Relaxed structures from a DFT study of HfCp(NMe2)3 adsorbed on Ru(0001), with a full layer of H in fcc hollows

They can include metastable forms and reference structures, such as a clean host or a free molecule. Learned potentials proposed many of the starting structures, and made any amorphous part.

A slab (C11H39HfN3Ru64), relaxed in r2SCAN+rVV10 with the first 32 atoms held:
118
Lattice="10.788 0 0 -5.394 9.3427 0 0 0 31" pbc="T T F"
Ru 0 1.557 5
Ru 2.697 1.557 5
Ru 5.394 1.557 5
Ru 8.091 1.557 5
Ru -1.349 3.893 5
Ru 1.349 3.893 5
Ru 4.045 3.893 5
Ru 6.743 3.893 5
Ru -2.697 6.229 5
Ru 0 6.229 5
Ru 2.697 6.229 5
Ru 5.394 6.229 5
Ru -4.045 8.564 5
Ru -1.349 8.564 5
Ru 1.349 8.564 5
Ru 4.045 8.564 5
Ru 1.349 0.779 7.126
Ru 4.045 0.779 7.126
Ru 6.743 0.779 7.126
Ru 9.44 0.779 7.126
Ru 0 3.114 7.126
Ru 2.697 3.114 7.126
Ru 5.394 3.114 7.126
Ru 8.091 3.114 7.126
Ru -1.349 5.45 7.126
Ru 1.349 5.45 7.126
Ru 4.045 5.45 7.126
Ru 6.743 5.45 7.126
Ru -2.697 7.786 7.126
Ru 0 7.786 7.126
Ru 2.697 7.786 7.126
Ru 5.394 7.786 7.126
Ru 0.006 1.556 9.234
Ru 2.701 1.556 9.235
Ru 5.399 1.555 9.234
Ru 8.096 1.555 9.233
Ru -1.342 3.89 9.235
Ru 1.353 3.891 9.227
Ru 4.049 3.89 9.236
Ru 6.748 3.891 9.231
Ru -2.691 6.226 9.23
Ru 0.005 6.225 9.231
Ru 2.702 6.225 9.232
Ru 5.398 6.226 9.23
Ru -4.04 8.561 9.232
Ru -1.344 8.562 9.23
Ru 1.354 8.561 9.231
Ru 4.051 8.562 9.23
Ru 1.356 0.777 11.341
Ru 4.053 0.772 11.335
Ru 6.751 0.776 11.338
Ru 9.448 0.771 11.337
Ru 0.013 3.11 11.343
Ru 2.701 3.11 11.344
Ru 5.405 3.111 11.336
Ru 8.097 3.111 11.336
Ru -1.34 5.448 11.338
Ru 1.357 5.442 11.334
Ru 4.054 5.448 11.338
Ru 6.75 5.445 11.336
Ru -2.689 7.78 11.336
Ru 0.007 7.783 11.336
Ru 2.706 7.783 11.336
Ru 5.401 7.781 11.336
H -1.324 2.332 12.349
H 4.042 2.335 12.347
H 1.357 2.314 12.387
H 6.753 2.318 12.374
H -2.689 4.682 12.365
H 0.004 4.667 12.373
H 2.712 4.67 12.373
H 5.404 4.681 12.367
H -4.034 7.001 12.373
H -1.338 7.002 12.377
H 1.36 7.005 12.362
H 4.057 7.002 12.375
H -5.373 9.332 12.37
H -2.7 9.33 12.366
H 0.019 9.333 12.374
H 2.701 9.335 12.375
H 3.788 1.06 14.231
H 5.036 3.026 14.218
H 8.555 3.135 14.214
H 9.788 1.101 14.289
H 0.127 6.125 14.404
H 2.798 6.073 14.418
H -1.58 4.618 14.91
H 4.452 4.505 14.985
C 4.496 3.422 15.093
C -1.688 3.547 15.077
H 2.314 0.904 15.187
C 3.291 1.391 15.156
N 3.178 2.838 15.204
N -0.407 2.896 15.248
C -0.605 1.456 15.254
C 2.161 5.949 15.282
C 0.75 5.976 15.274
H 0.325 0.919 15.451
H 3.887 1.003 15.997
H 9.46 1.157 16.028
H 5.118 3.184 15.972
H 8.451 3.391 15.955
Hf 1.406 3.615 15.951
C 2.587 5.718 16.613
C 0.3 5.762 16.601
H 3.61 5.627 16.948
H -0.729 5.713 16.924
C 1.437 5.609 17.43
N 1.414 2.534 17.686
H -0.672 2.547 17.92
H 3.506 2.467 17.854
C 2.614 2.323 18.467
C 0.232 2.365 18.504
H 1.428 5.424 18.494
H 0.172 1.345 18.912
H 2.648 1.304 18.88
H 2.675 3.017 19.323
H 0.225 3.055 19.365

A slab (C11H39HfN3Ru64), relaxed in r2SCAN+rVV10 with the first 32 atoms held:
118
Lattice="10.788 0 0 -5.394 9.3427 0 0 0 31" pbc="T T F"
Ru 0 1.557 5
Ru 2.697 1.557 5
Ru 5.394 1.557 5
Ru 8.091 1.557 5
Ru -1.349 3.893 5
Ru 1.349 3.893 5
Ru 4.045 3.893 5
Ru 6.743 3.893 5
Ru -2.697 6.229 5
Ru 0 6.229 5
Ru 2.697 6.229 5
Ru 5.394 6.229 5
Ru -4.045 8.564 5
Ru -1.349 8.564 5
Ru 1.349 8.564 5
Ru 4.045 8.564 5
Ru 1.349 0.779 7.126
Ru 4.045 0.779 7.126
Ru 6.743 0.779 7.126
Ru 9.44 0.779 7.126
Ru 0 3.114 7.126
Ru 2.697 3.114 7.126
Ru 5.394 3.114 7.126
Ru 8.091 3.114 7.126
Ru -1.349 5.45 7.126
Ru 1.349 5.45 7.126
Ru 4.045 5.45 7.126
Ru 6.743 5.45 7.126
Ru -2.697 7.786 7.126
Ru 0 7.786 7.126
Ru 2.697 7.786 7.126
Ru 5.394 7.786 7.126
Ru 0.004 1.554 9.23
Ru 2.702 1.556 9.231
Ru 5.4 1.553 9.232
Ru 8.096 1.556 9.238
Ru -1.343 3.89 9.232
Ru 1.354 3.89 9.234
Ru 4.05 3.89 9.23
Ru 6.748 3.89 9.233
Ru -2.692 6.225 9.234
Ru 0.006 6.226 9.229
Ru 2.702 6.226 9.229
Ru 5.4 6.226 9.232
Ru -4.04 8.561 9.232
Ru -1.344 8.561 9.233
Ru 1.354 8.562 9.231
Ru 4.05 8.562 9.233
Ru 1.355 0.774 11.337
Ru 4.053 0.774 11.337
Ru 6.75 0.774 11.338
Ru 9.451 0.775 11.34
Ru 0.007 3.11 11.337
Ru 2.705 3.109 11.337
Ru 5.403 3.111 11.335
Ru 8.099 3.112 11.344
Ru -1.341 5.443 11.335
Ru 1.36 5.447 11.336
Ru 4.051 5.445 11.334
Ru 6.754 5.446 11.342
Ru -2.691 7.783 11.337
Ru 0.011 7.781 11.335
Ru 2.703 7.781 11.336
Ru 5.402 7.781 11.339
H 2.708 0.006 12.373
H -1.342 2.337 12.376
H 1.359 2.332 12.375
H 4.06 2.321 12.369
H 6.754 2.362 12.367
H -2.694 4.669 12.381
H 0.029 4.654 12.362
H 2.708 4.666 12.375
H 5.403 4.665 12.365
H -1.325 7.012 12.351
H 1.354 7.006 12.38
H 4.055 7.005 12.369
H 6.737 6.993 12.368
H -5.379 9.333 12.38
H -0.02 9.316 12.363
H 2.726 9.324 12.365
H 6.713 0.773 14.047
H -1.082 5.63 14.163
H -2.654 7.416 14.228
H 4.255 3.509 14.398
H 8.998 1.421 14.63
H 4.892 6.095 14.554
H 5.339 1.562 14.823
C 6.349 1.196 15.001
C -1.406 5.327 15.171
C -2.994 7.082 15.222
C 4.468 4.05 15.308
H -1.229 4.251 15.25
H -4.043 7.361 15.323
C 4.797 5.419 15.391
N -2.8 5.663 15.395
N 7.23 2.23 15.482
C 8.571 1.679 15.612
H 6.298 0.349 15.705
H -0.743 5.835 15.889
H -2.41 7.659 15.958
H 9.245 2.379 16.11
H 8.556 0.755 16.21
Hf 6.854 4.144 16.184
C 4.474 3.516 16.622
C 5.009 5.736 16.755
H 4.273 2.489 16.891
H 5.294 6.701 17.148
C 4.803 4.56 17.517
N 7.887 3.966 17.941
H -2.131 5.914 17.996
H 7.233 1.996 18.256
H 4.897 4.474 18.589
C -2.258 5.05 18.65
C 7.717 2.812 18.798
H -1.265 4.751 19.018
H 8.687 2.441 19.163
H -2.841 5.371 19.529
H 7.106 3.04 19.686

A slab (C11H39HfN3Ru64), relaxed in r2SCAN+rVV10 with the first 32 atoms held:
118
Lattice="10.788 0 0 -5.394 9.3427 0 0 0 31" pbc="T T F"
Ru 0 1.557 5
Ru 2.697 1.557 5
Ru 5.394 1.557 5
Ru 8.091 1.557 5
Ru -1.349 3.893 5
Ru 1.349 3.893 5
Ru 4.045 3.893 5
Ru 6.743 3.893 5
Ru -2.697 6.229 5
Ru 0 6.229 5
Ru 2.697 6.229 5
Ru 5.394 6.229 5
Ru -4.045 8.564 5
Ru -1.349 8.564 5
Ru 1.349 8.564 5
Ru 4.045 8.564 5
Ru 1.349 0.779 7.126
Ru 4.045 0.779 7.126
Ru 6.743 0.779 7.126
Ru 9.44 0.779 7.126
Ru 0 3.114 7.126
Ru 2.697 3.114 7.126
Ru 5.394 3.114 7.126
Ru 8.091 3.114 7.126
Ru -1.349 5.45 7.126
Ru 1.349 5.45 7.126
Ru 4.045 5.45 7.126
Ru 6.743 5.45 7.126
Ru -2.697 7.786 7.126
Ru 0 7.786 7.126
Ru 2.697 7.786 7.126
Ru 5.394 7.786 7.126
Ru 0.005 1.553 9.227
Ru 2.701 1.554 9.237
Ru 5.398 1.554 9.231
Ru 8.096 1.555 9.234
Ru -1.343 3.89 9.231
Ru 1.355 3.889 9.228
Ru 4.051 3.891 9.231
Ru 6.748 3.89 9.23
Ru -2.692 6.226 9.232
Ru 0.005 6.226 9.232
Ru 2.703 6.225 9.233
Ru 5.399 6.227 9.235
Ru -4.04 8.563 9.232
Ru -1.343 8.563 9.231
Ru 1.354 8.562 9.232
Ru 4.051 8.561 9.235
Ru 1.353 0.771 11.341
Ru 4.057 0.774 11.336
Ru 6.748 0.774 11.339
Ru 9.452 0.772 11.339
Ru 0.011 3.111 11.332
Ru 2.703 3.115 11.338
Ru 5.402 3.111 11.335
Ru 8.096 3.113 11.336
Ru -1.342 5.444 11.337
Ru 1.357 5.442 11.336
Ru 4.054 5.442 11.338
Ru 6.753 5.446 11.34
Ru -2.691 7.781 11.334
Ru 0.007 7.783 11.336
Ru 2.705 7.782 11.336
Ru 5.402 7.785 11.344
H 2.692 0.004 12.353
H 8.103 0.021 12.362
H -1.332 2.336 12.355
H 1.366 2.327 12.368
H 4.056 2.344 12.363
H 6.752 2.327 12.376
H -2.685 4.667 12.381
H 0.01 4.664 12.373
H 2.704 4.671 12.382
H 5.408 4.663 12.374
H -1.325 6.994 12.364
H 1.328 6.985 12.36
H 4.081 6.996 12.358
H 6.745 6.997 12.375
H 0.02 9.329 12.382
H 5.394 9.334 12.39
H 2.735 7.517 14.045
H -2.296 8.089 14.216
H 3.535 1.059 14.252
H 8.694 1.705 14.44
H 0.328 2.829 14.486
H 4.699 6.09 14.586
H 2.476 9.016 14.94
C 2.848 7.997 15.033
C 2.978 1.184 15.193
H 2.519 2.172 15.175
C -2.768 8.185 15.206
C 9.286 1.888 15.325
C -0.225 2.488 15.35
H -3.489 7.369 15.296
N 1.994 0.14 15.362
N 4.216 7.954 15.484
C 4.642 6.565 15.577
H 2.184 7.442 15.716
H 3.728 1.164 16.002
H -1.98 8.023 15.958
H 5.617 6.477 16.059
Hf 0.098 0.096 16.162
H 3.927 5.98 16.176
C 8.926 1.567 16.657
C 0.209 2.538 16.697
H 8.011 1.084 16.969
H 1.154 2.926 17.048
C -0.807 1.975 17.507
N -4.786 8.533 17.924
H -2.802 9.212 17.982
H 4.076 7.761 18.242
H -0.775 1.861 18.58
C -3.548 8.76 18.638
C 5.007 7.934 18.788
H -3.133 7.817 19.025
H 5.352 6.965 19.179
H 1.706 0.084 19.505
H 4.778 8.569 19.66

A slab (C11H39HfN3Ru64), relaxed in r2SCAN+rVV10 with the first 32 atoms held:
118
Lattice="10.788 0 0 -5.394 9.3427 0 0 0 31" pbc="T T F"
Ru 0 1.557 5
Ru 2.697 1.557 5
Ru 5.394 1.557 5
Ru 8.091 1.557 5
Ru -1.349 3.893 5
Ru 1.349 3.893 5
Ru 4.045 3.893 5
Ru 6.743 3.893 5
Ru -2.697 6.229 5
Ru 0 6.229 5
Ru 2.697 6.229 5
Ru 5.394 6.229 5
Ru -4.045 8.564 5
Ru -1.349 8.564 5
Ru 1.349 8.564 5
Ru 4.045 8.564 5
Ru 1.349 0.779 7.126
Ru 4.045 0.779 7.126
Ru 6.743 0.779 7.126
Ru 9.44 0.779 7.126
Ru 0 3.114 7.126
Ru 2.697 3.114 7.126
Ru 5.394 3.114 7.126
Ru 8.091 3.114 7.126
Ru -1.349 5.45 7.126
Ru 1.349 5.45 7.126
Ru 4.045 5.45 7.126
Ru 6.743 5.45 7.126
Ru -2.697 7.786 7.126
Ru 0 7.786 7.126
Ru 2.697 7.786 7.126
Ru 5.394 7.786 7.126
Ru 0.004 1.554 9.231
Ru 2.703 1.555 9.231
Ru 5.399 1.554 9.232
Ru 8.096 1.554 9.233
Ru -1.344 3.89 9.229
Ru 1.353 3.891 9.229
Ru 4.051 3.89 9.231
Ru 6.747 3.889 9.235
Ru -2.692 6.226 9.234
Ru 0.005 6.226 9.23
Ru 2.702 6.226 9.231
Ru 5.4 6.225 9.233
Ru -4.039 8.561 9.233
Ru -1.343 8.562 9.234
Ru 1.354 8.562 9.232
Ru 4.05 8.562 9.23
Ru 1.355 0.773 11.336
Ru 4.054 0.777 11.341
Ru 6.75 0.774 11.337
Ru 9.447 0.774 11.337
Ru 0.005 3.113 11.335
Ru 2.708 3.109 11.333
Ru 5.4 3.11 11.343
Ru 8.1 3.108 11.337
Ru -1.338 5.444 11.336
Ru 1.353 5.447 11.335
Ru 4.055 5.447 11.336
Ru 6.75 5.447 11.339
Ru -2.691 7.781 11.338
Ru 0.01 7.782 11.338
Ru 2.705 7.783 11.338
Ru 5.403 7.78 11.338
H 2.703 0.015 12.36
H 5.398 0.008 12.369
H -1.324 2.323 12.371
H 1.353 2.331 12.355
H 4.047 2.333 12.379
H 6.739 2.326 12.365
H -2.672 4.671 12.361
H 0.01 4.665 12.379
H 2.703 4.669 12.356
H 5.387 4.66 12.365
H -4.041 7.005 12.377
H -1.331 6.985 12.362
H 1.369 6.993 12.372
H 4.057 6.997 12.377
H -5.379 9.338 12.377
H 2.705 9.34 12.379
H 7.977 2.893 14.227
H 6.836 4.932 14.231
H -2.099 8.049 14.214
H 0.298 8.136 14.303
H 1.856 2.122 14.513
H 3.191 4.436 14.534
H -3.078 9.263 15.041
C 6.292 4.659 15.148
H 5.319 5.147 15.107
C -2.181 8.652 15.132
H 7.452 1.537 15.225
C 7.491 2.627 15.179
N 4.397 0.113 15.34
N 6.172 3.223 15.278
C 0.171 8.593 15.297
C 2.279 2.597 15.386
C 2.983 3.82 15.397
H 1.087 9.138 15.533
H 8.155 2.975 15.987
H 6.864 5.092 15.986
H 0.083 7.769 16.022
H -2.326 7.936 15.959
Hf 4.66 2.036 16.058
C 2.248 2.097 16.711
C 3.39 4.079 16.729
H 1.796 1.17 17.032
H 3.964 4.929 17.066
C 2.931 3.016 17.543
N 5.652 1.51 17.768
H 6.705 3.319 17.924
H -0.717 9.008 18.003
C 6.434 2.455 18.535
C 5.281 0.37 18.579
H 3.088 2.915 18.606
H 7.364 1.997 18.903
H 0.776 9.178 18.945
H 5.887 2.822 19.419
H 4.699 0.668 19.467

A slab (C11H39HfN3Ru64), relaxed in r2SCAN+rVV10 with the first 32 atoms held:
118
Lattice="10.788 0 0 -5.394 9.3427 0 0 0 31" pbc="T T F"
Ru 0 1.557 5
Ru 2.697 1.557 5
Ru 5.394 1.557 5
Ru 8.091 1.557 5
Ru -1.349 3.893 5
Ru 1.349 3.893 5
Ru 4.045 3.893 5
Ru 6.743 3.893 5
Ru -2.697 6.229 5
Ru 0 6.229 5
Ru 2.697 6.229 5
Ru 5.394 6.229 5
Ru -4.045 8.564 5
Ru -1.349 8.564 5
Ru 1.349 8.564 5
Ru 4.045 8.564 5
Ru 1.349 0.779 7.126
Ru 4.045 0.779 7.126
Ru 6.743 0.779 7.126
Ru 9.44 0.779 7.126
Ru 0 3.114 7.126
Ru 2.697 3.114 7.126
Ru 5.394 3.114 7.126
Ru 8.091 3.114 7.126
Ru -1.349 5.45 7.126
Ru 1.349 5.45 7.126
Ru 4.045 5.45 7.126
Ru 6.743 5.45 7.126
Ru -2.697 7.786 7.126
Ru 0 7.786 7.126
Ru 2.697 7.786 7.126
Ru 5.394 7.786 7.126
Ru 0.004 1.554 9.228
Ru 2.703 1.554 9.226
Ru 5.4 1.554 9.229
Ru 8.095 1.555 9.23
Ru -1.343 3.891 9.239
Ru 1.355 3.891 9.23
Ru 4.051 3.888 9.233
Ru 6.747 3.888 9.239
Ru -2.692 6.228 9.235
Ru 0.004 6.228 9.231
Ru 2.702 6.227 9.23
Ru 5.397 6.227 9.236
Ru -4.039 8.562 9.234
Ru -1.343 8.56 9.234
Ru 1.354 8.561 9.234
Ru 4.051 8.561 9.235
Ru 1.357 0.803 11.309
Ru 4.037 0.787 11.338
Ru 6.753 0.776 11.337
Ru 9.461 0.785 11.341
Ru 0.027 3.096 11.312
Ru 2.686 3.096 11.317
Ru 5.404 3.11 11.339
Ru 8.102 3.113 11.341
Ru -1.345 5.445 11.339
Ru 1.357 5.432 11.339
Ru 4.054 5.448 11.335
Ru 6.752 5.45 11.335
Ru -2.691 7.774 11.343
Ru 0.011 7.778 11.34
Ru 2.705 7.779 11.343
Ru 5.405 7.776 11.34
H 0.013 9.339 12.349
H 0.013 0.01 12.357
H 2.697 0.008 12.363
H -1.32 2.321 12.378
H 4.033 2.329 12.386
H 6.755 2.33 12.377
H 2.68 4.635 12.371
H -2.675 4.658 12.381
H 0.02 4.663 12.357
H 5.394 4.655 12.359
H -4.032 7.012 12.393
H -1.335 7.009 12.385
H 1.36 6.996 12.38
H 4.055 7.008 12.38
H 2.708 9.339 12.373
H 2.124 2.09 13.752
H 6.507 4.721 14.289
H 4.148 5.365 14.263
H -1.272 9.007 14.272
H 6.322 1.153 14.39
H 0.034 3.059 14.402
H 0.239 0.833 14.499
H 1.396 4.165 14.519
H 1.776 0.002 14.76
N 1.902 2.12 14.767
C 0.964 3.259 14.942
C 1.176 0.858 15.061
C 4.553 0.072 15.177
C 5.731 0.845 15.243
H 7.018 3.31 15.212
C 6.393 4.201 15.246
C 4.137 5.011 15.302
N 5.008 3.855 15.485
H 3.092 4.769 15.552
Hf 3.841 2.329 16.006
H 0.761 3.394 16.005
H 6.767 4.869 16.036
H 4.428 5.842 15.96
H 0.954 0.808 16.128
C -1.334 9.254 16.499
C 5.96 1.178 16.599
H -2.217 8.699 16.78
H 6.77 1.783 16.979
C 4.932 0.592 17.38
N 2.947 2.954 17.729
H 3.805 4.871 17.864
H 2.041 1.079 18.078
C 3.143 4.212 18.422
H 4.825 0.668 18.451
C 2.148 2.061 18.545
H 2.189 4.737 18.578
H 1.136 2.462 18.703
H 3.589 4.049 19.415
H 2.597 1.91 19.538

A slab (C11H39HfN3Ru64), relaxed in rev-vdW-DF2 with the first 32 atoms held:
118
Lattice="10.8452 0 0 -5.4226 9.3922 0 0 0 31.1643" pbc="T T F"
Ru 0 1.565 5.027
Ru 2.711 1.565 5.027
Ru 5.423 1.565 5.027
Ru 8.134 1.565 5.027
Ru -1.356 3.914 5.027
Ru 1.356 3.914 5.027
Ru 4.066 3.914 5.027
Ru 6.779 3.914 5.027
Ru -2.711 6.262 5.027
Ru 0 6.262 5.027
Ru 2.711 6.262 5.027
Ru 5.423 6.262 5.027
Ru -4.066 8.609 5.027
Ru -1.356 8.609 5.027
Ru 1.356 8.609 5.027
Ru 4.066 8.609 5.027
Ru 1.356 0.783 7.164
Ru 4.066 0.783 7.164
Ru 6.779 0.783 7.164
Ru 9.49 0.783 7.164
Ru 0 3.131 7.164
Ru 2.711 3.131 7.164
Ru 5.423 3.131 7.164
Ru 8.134 3.131 7.164
Ru -1.356 5.479 7.164
Ru 1.356 5.479 7.164
Ru 4.066 5.479 7.164
Ru 6.779 5.479 7.164
Ru -2.711 7.827 7.164
Ru 0 7.827 7.164
Ru 2.711 7.827 7.164
Ru 5.423 7.827 7.164
Ru 0.006 1.563 9.282
Ru 2.716 1.563 9.282
Ru 5.428 1.563 9.282
Ru 8.139 1.563 9.282
Ru -1.35 3.911 9.282
Ru 1.361 3.912 9.275
Ru 4.071 3.91 9.282
Ru 6.783 3.911 9.281
Ru -2.706 6.259 9.279
Ru 0.005 6.258 9.28
Ru 2.717 6.259 9.28
Ru 5.427 6.258 9.279
Ru -4.062 8.607 9.281
Ru -1.351 8.607 9.279
Ru 1.361 8.607 9.281
Ru 4.072 8.607 9.28
Ru 1.363 0.781 11.398
Ru 4.073 0.776 11.395
Ru 6.785 0.78 11.397
Ru 9.497 0.776 11.395
Ru 0.011 3.127 11.398
Ru 2.714 3.127 11.398
Ru 5.432 3.127 11.395
Ru 8.139 3.128 11.396
Ru -1.348 5.476 11.397
Ru 1.363 5.472 11.392
Ru 4.074 5.477 11.396
Ru 6.785 5.474 11.396
Ru -2.704 7.822 11.396
Ru 0.006 7.824 11.395
Ru 2.719 7.824 11.396
Ru 5.429 7.823 11.396
H -1.333 2.346 12.419
H 4.06 2.343 12.42
H 6.787 2.334 12.444
H -2.701 4.702 12.44
H 0.006 4.69 12.441
H 2.724 4.689 12.441
H 5.432 4.704 12.436
H -4.057 7.039 12.442
H -1.346 7.038 12.445
H 1.364 7.04 12.433
H 4.075 7.039 12.445
H -5.403 9.382 12.437
H -2.71 9.384 12.439
H 0.013 9.386 12.444
H 2.715 9.385 12.444
H 1.363 2.335 12.454
H 8.626 3.038 14.329
H 4.933 3.129 14.304
H 3.679 1.073 14.436
H 9.9 1.05 14.359
H 2.64 6.083 14.542
H -0.043 6.034 14.567
H 4.348 4.602 15.107
C 4.45 3.516 15.224
H -1.698 4.49 15.214
C -0.524 1.36 15.337
C -1.737 3.395 15.262
H 0.455 0.869 15.442
C 3.355 1.425 15.437
N -0.419 2.811 15.433
C 0.601 5.931 15.439
C 2.018 5.955 15.425
N 3.171 2.871 15.463
H 2.43 0.89 15.699
H 9.652 0.951 16.123
H 8.428 3.104 16.093
H 5.161 3.316 16.055
H 4.136 1.109 16.161
Hf 1.358 3.607 16.171
C 0.178 5.734 16.782
C 2.474 5.774 16.76
H -0.851 5.657 17.126
H 3.511 5.733 17.083
C 1.336 5.642 17.6
N 1.362 2.543 17.936
H -0.738 2.436 18.102
H 3.461 2.553 18.15
C 0.163 2.305 18.717
C 2.555 2.369 18.744
H 1.349 5.49 18.677
H 0.151 1.274 19.127
H 2.616 1.34 19.151
H 0.089 2.995 19.585
H 2.57 3.06 19.615

A slab (C11H39HfN3Ru64), relaxed in vdW-DF2 with the first 32 atoms held:
118
Lattice="11.1785 0 0 -5.5893 9.6809 0 0 0 32.1222" pbc="T T F"
Ru 0 1.613 5.181
Ru 2.795 1.613 5.181
Ru 5.589 1.613 5.181
Ru 8.384 1.613 5.181
Ru -1.398 4.034 5.181
Ru 1.398 4.034 5.181
Ru 4.191 4.034 5.181
Ru 6.987 4.034 5.181
Ru -2.795 6.455 5.181
Ru 0 6.455 5.181
Ru 2.795 6.455 5.181
Ru 5.589 6.455 5.181
Ru -4.191 8.874 5.181
Ru -1.398 8.874 5.181
Ru 1.398 8.874 5.181
Ru 4.191 8.874 5.181
Ru 1.398 0.807 7.384
Ru 4.191 0.807 7.384
Ru 6.987 0.807 7.384
Ru 9.782 0.807 7.384
Ru 0 3.227 7.384
Ru 2.795 3.227 7.384
Ru 5.589 3.227 7.384
Ru 8.384 3.227 7.384
Ru -1.398 5.647 7.384
Ru 1.398 5.647 7.384
Ru 4.191 5.647 7.384
Ru 6.987 5.647 7.384
Ru -2.795 8.068 7.384
Ru 0 8.068 7.384
Ru 2.795 8.068 7.384
Ru 5.589 8.068 7.384
Ru 0.007 1.61 9.566
Ru 2.799 1.611 9.568
Ru 5.596 1.61 9.567
Ru 8.389 1.61 9.566
Ru -1.391 4.032 9.565
Ru 1.403 4.031 9.561
Ru 4.197 4.031 9.567
Ru 6.993 4.032 9.565
Ru -2.789 6.451 9.566
Ru 0.005 6.451 9.566
Ru 2.801 6.451 9.565
Ru 5.595 6.451 9.566
Ru -4.186 8.871 9.568
Ru -1.392 8.871 9.565
Ru 1.403 8.871 9.566
Ru 4.198 8.871 9.565
Ru 4.198 0.8 11.745
Ru 6.995 0.803 11.748
Ru 9.789 0.8 11.746
Ru 0.013 3.223 11.741
Ru 5.6 3.225 11.744
Ru 8.387 3.225 11.744
Ru -1.391 5.645 11.747
Ru 1.405 5.641 11.743
Ru 4.198 5.645 11.748
Ru 6.995 5.643 11.748
Ru -2.787 8.064 11.748
Ru 0.005 8.066 11.748
Ru 2.803 8.066 11.746
Ru 5.595 8.065 11.749
Ru 1.403 0.805 11.751
Ru 2.797 3.225 11.75
H -1.387 2.414 12.75
H 4.188 2.422 12.748
H 1.403 2.414 12.781
H 7 2.411 12.771
H -2.787 4.839 12.773
H 0.007 4.839 12.767
H 2.804 4.84 12.774
H 5.593 4.849 12.767
H -4.185 7.257 12.771
H -1.388 7.256 12.776
H 1.404 7.256 12.762
H 4.198 7.255 12.774
H -5.58 9.68 12.775
H -2.795 9.676 12.77
H 0.012 9.676 12.773
H 2.801 9.678 12.774
H 5.347 3.189 14.788
H 4.033 1.165 14.861
H -1.552 3.255 14.867
H 0.72 6.263 15.042
H 3.398 6.174 15.114
H -0.327 1.156 15.229
H -1.005 4.753 15.625
C 4.994 3.451 15.795
C -1.149 3.687 15.792
C 3.696 1.431 15.872
H 5.002 4.536 15.88
C 1.323 6.18 15.932
H 2.714 0.982 16.02
C 2.743 6.136 15.971
N 3.656 2.897 16.052
C -0.12 1.56 16.231
N 0.106 3.022 16.187
H 5.733 3.043 16.506
H 0.746 1.038 16.639
H 4.395 0.964 16.584
H -1.922 3.558 16.568
H 10.197 1.318 16.871
Hf 1.936 3.796 16.864
C 3.144 6.029 17.335
C 0.842 6.104 17.273
H -0.193 6.117 17.579
H 4.159 5.976 17.698
C 1.968 6.015 18.141
N 1.971 2.774 18.694
H 4.065 2.479 18.764
H -0.117 2.909 19.016
H 1.938 5.954 19.218
C 3.196 2.406 19.418
C 0.793 2.654 19.564
H 3.136 1.374 19.794
H 0.685 1.626 19.942
H 3.366 3.058 20.291
H 0.863 3.317 20.442

A slab (C11H39HfN3Ru64), relaxed in rev-vdW-DF2 with the first 32 atoms held:
118
Lattice="10.8452 0 0 -5.4226 9.3922 0 0 0 31.1643" pbc="T T F"
Ru 0 1.565 5.027
Ru 2.711 1.565 5.027
Ru 5.423 1.565 5.027
Ru 8.134 1.565 5.027
Ru -1.356 3.914 5.027
Ru 1.356 3.914 5.027
Ru 4.066 3.914 5.027
Ru 6.779 3.914 5.027
Ru -2.711 6.262 5.027
Ru 0 6.262 5.027
Ru 2.711 6.262 5.027
Ru 5.423 6.262 5.027
Ru -4.066 8.609 5.027
Ru -1.356 8.609 5.027
Ru 1.356 8.609 5.027
Ru 4.066 8.609 5.027
Ru 1.356 0.783 7.164
Ru 4.066 0.783 7.164
Ru 6.779 0.783 7.164
Ru 9.49 0.783 7.164
Ru 0 3.131 7.164
Ru 2.711 3.131 7.164
Ru 5.423 3.131 7.164
Ru 8.134 3.131 7.164
Ru -1.356 5.479 7.164
Ru 1.356 5.479 7.164
Ru 4.066 5.479 7.164
Ru 6.779 5.479 7.164
Ru -2.711 7.827 7.164
Ru 0 7.827 7.164
Ru 2.711 7.827 7.164
Ru 5.423 7.827 7.164
Ru 0.004 1.563 9.276
Ru 2.717 1.563 9.275
Ru 5.428 1.562 9.278
Ru 8.137 1.563 9.279
Ru -1.351 3.911 9.286
Ru 1.362 3.911 9.278
Ru 4.072 3.909 9.281
Ru 6.783 3.909 9.287
Ru -2.706 6.261 9.282
Ru 0.004 6.26 9.28
Ru 2.717 6.26 9.279
Ru 5.426 6.26 9.284
Ru -4.061 8.607 9.283
Ru -1.35 8.606 9.283
Ru 1.361 8.606 9.283
Ru 4.072 8.606 9.284
Ru 1.363 0.808 11.369
Ru 4.058 0.791 11.396
Ru 6.787 0.78 11.397
Ru 9.51 0.789 11.399
Ru 0.027 3.112 11.372
Ru 2.698 3.112 11.38
Ru 5.431 3.126 11.397
Ru 8.143 3.129 11.399
Ru -1.354 5.475 11.397
Ru 1.363 5.462 11.396
Ru 4.075 5.477 11.394
Ru 6.787 5.479 11.395
Ru -2.707 7.816 11.401
Ru 0.009 7.82 11.399
Ru 2.718 7.821 11.402
Ru 5.432 7.819 11.4
H 0.012 0.009 12.426
H 2.705 0.01 12.429
H -1.323 2.337 12.446
H 6.788 2.338 12.448
H -2.692 4.686 12.448
H 0.018 4.685 12.422
H 2.697 4.66 12.441
H 5.427 4.682 12.428
H 1.365 7.034 12.447
H 4.075 7.043 12.449
H 0.009 9.388 12.421
H 2.721 9.39 12.441
H 4.051 2.343 12.455
H -4.055 7.046 12.46
H -1.343 7.045 12.452
H 2.048 2.268 13.838
H 4.339 5.358 14.348
H 6.645 4.48 14.369
H -1.527 9.053 14.357
H 6.207 0.988 14.522
H 0.067 1.118 14.535
H 0.008 3.368 14.519
H 1.455 4.381 14.655
H 1.55 0.173 14.807
N 1.818 2.29 14.864
C 1 1.069 15.118
C 0.958 3.492 15.064
C 4.34 0.036 15.278
C 5.575 0.723 15.369
H 7.046 3.076 15.381
C 6.481 4.016 15.356
C 4.292 5.01 15.396
N 5.067 3.784 15.594
H 3.222 4.856 15.643
Hf 3.779 2.344 16.117
H 0.764 3.625 16.137
H 6.896 4.701 16.123
H 4.652 5.825 16.056
H 0.752 1.01 16.188
C -1.611 9.3 16.595
C 5.804 1.034 16.736
H -2.545 8.806 16.86
H 6.658 1.576 17.137
C 4.719 0.52 17.499
N 2.951 3.058 17.849
H 4.035 4.867 18.006
H 1.815 1.292 18.152
H 4.601 0.594 18.577
C 3.308 4.27 18.569
C 2.055 2.242 18.652
H 1.097 2.766 18.843
H 2.418 4.901 18.763
H 2.497 1.998 19.641
H 3.757 4.029 19.554
